Relaxed surfaces of Nb2AlC (P63/mmc)

Miller indices refer to the conventional cell with roughly a = 3.1 Å, c = 13.8 Å. A slab's termination, or an adsorbate's site, needn't be the most stable one. Unless it was free, the lattice is the bulk crystal's, which may come from another functional.

A (10-10) slab (8 Al, 8 C and 16 Nb atoms), relaxed in PBEsol:
32
Lattice="3.0924 0 0 0 13.846 0 0 0 26.3852" pbc="T T F"
Al 1.546 3.461 7.626
Nb 0 1.242 8.474
Nb 0 5.681 8.474
C 1.546 7.029 9.068
C 1.546 13.74 9.068
Nb 0 8.126 10.075
Nb 0 12.643 10.075
Al 0 3.461 10.173
Nb 1.546 1.207 10.966
Nb 1.546 5.716 10.966
Al 1.546 10.384 10.968
C 0 6.959 11.855
C 0 13.81 11.855
Al 1.546 3.461 12.738
Nb 1.546 8.156 12.781
Nb 1.546 12.613 12.781
Nb 0 1.233 13.604
Nb 0 5.69 13.604
Al 0 10.384 13.648
C 1.546 0.036 14.531
C 1.546 6.887 14.531
Al 0 3.461 15.417
Nb 0 8.13 15.42
Nb 0 12.639 15.42
Al 1.546 10.384 16.212
Nb 1.546 1.203 16.31
Nb 1.546 5.72 16.31
C 0 0.106 17.317
C 0 6.817 17.317
Nb 1.546 8.165 17.911
Nb 1.546 12.604 17.911
Al 0 10.384 18.76

A (0001) slab (2 Al, 2 C and 4 Nb atoms), relaxed in PBEsol with the first 3 atoms held:
8
Lattice="3.0924 0 0 -1.5462 2.6781 0 0 0 26.3941" pbc="T T F"
Al 1.546 0.893 12.081
Nb 0 1.785 14.313
C 0 0 15.543
Nb 1.546 0.893 7.428
C 0 0 8.592
Nb 0 1.785 9.831
Nb 1.546 0.893 16.773
Al 0 1.785 18.974

A (10-11) slab (8 Al, 8 C and 16 Nb atoms), relaxed in PBEsol with the first 13 atoms held:
32
Lattice="3.0924 0 0 1.5462 14.1026 0 0 0 26.1884" pbc="T T F"
C 3.092 5.78 11.129
Al 1.546 2.212 11.348
Nb 1.546 13.954 11.801
Nb 1.546 6.818 12.239
C 3.092 12.577 12.444
Nb 3.092 4.234 12.649
Nb 1.546 11.2 13.087
Al 3.092 8.839 13.54
C 1.546 5.271 13.759
Al 3.092 1.703 13.978
Nb 3.092 13.445 14.43
Nb 3.092 6.309 14.869
C 1.546 12.068 15.073
Nb 3.092 5.219 7.616
C 1.546 6.386 8.398
Al 3.092 2.616 8.814
Nb 1.546 0.318 9.316
Nb 3.092 7.266 9.604
C 1.546 13.004 9.687
Nb 1.546 4.738 10.013
Nb 3.092 11.749 10.478
Al 1.546 9.347 10.895
Nb 1.546 3.78 15.354
Nb 3.092 10.7 15.706
Al 1.546 8.354 16.093
Al 1.546 1.176 16.529
C 3.092 4.709 16.514
Nb 1.546 12.881 17.052
Nb 1.546 5.887 17.36
C 3.092 11.626 17.834
Nb 1.546 10.2 18.175
Al 3.092 7.88 18.631

A (20-21) slab (16 Al, 16 C and 32 Nb atoms), relaxed in PBEsol with the first 28 atoms held:
64
Lattice="3.0924 0 0 1.5462 27.8211 0 0 0 27.2272" pbc="T T F"
Nb 1.546 19.019 11.389
Al 1.546 2.844 11.618
C 3.092 13.266 11.729
Al 1.546 23.688 11.84
Nb 1.546 7.513 12.07
Nb 3.092 0.536 12.292
C 3.092 20.157 12.395
Nb 1.546 11.956 12.499
Nb 3.092 4.979 12.721
Al 1.546 16.626 12.951
C 3.092 27.048 13.062
Al 3.092 9.649 13.173
Nb 1.546 21.295 13.402
Nb 3.092 14.318 13.625
C 1.546 6.117 13.728
Nb 1.546 25.738 13.832
Nb 3.092 18.761 14.054
Al 3.092 2.586 14.284
C 1.546 13.008 14.395
Al 3.092 23.43 14.506
Nb 3.092 7.255 14.735
Nb 1.546 0.279 14.957
C 1.546 19.899 15.061
Nb 3.092 11.698 15.165
Nb 1.546 4.722 15.387
Al 3.092 16.368 15.617
C 1.546 26.79 15.728
Al 1.546 9.391 15.839
Nb 3.092 5.492 7.625
Al 1.546 17.122 7.826
C 1.546 6.728 8.291
Nb 3.092 14.843 8.474
C 1.546 13.452 8.947
Nb 3.092 19.235 8.896
Al 3.092 3.012 9.064
Nb 3.092 7.719 9.407
C 1.546 20.511 9.628
Nb 1.546 0.767 9.773
Nb 3.092 12.263 9.84
Nb 1.546 5.241 10.057
C 1.546 27.212 10.275
Al 3.092 16.873 10.37
Al 1.546 9.914 10.489
Nb 3.092 21.503 10.736
Nb 1.546 14.569 10.968
C 3.092 6.387 11.071
Nb 3.092 26.039 11.183
Nb 3.092 21.031 16.057
Nb 1.546 14.009 16.283
C 3.092 5.758 16.479
Nb 3.092 25.486 16.487
Nb 1.546 18.55 16.719
Al 1.546 2.293 16.882
Al 1.546 23.183 17.083
Nb 1.546 6.999 17.239
C 3.092 12.826 17.185
Nb 1.546 27.782 17.623
Nb 1.546 11.44 17.672
C 3.092 19.545 17.824
Al 3.092 9.136 18.322
C 3.092 26.603 18.518
Nb 1.546 20.821 18.554
Nb 1.546 25.212 18.988
Al 3.092 22.931 19.629
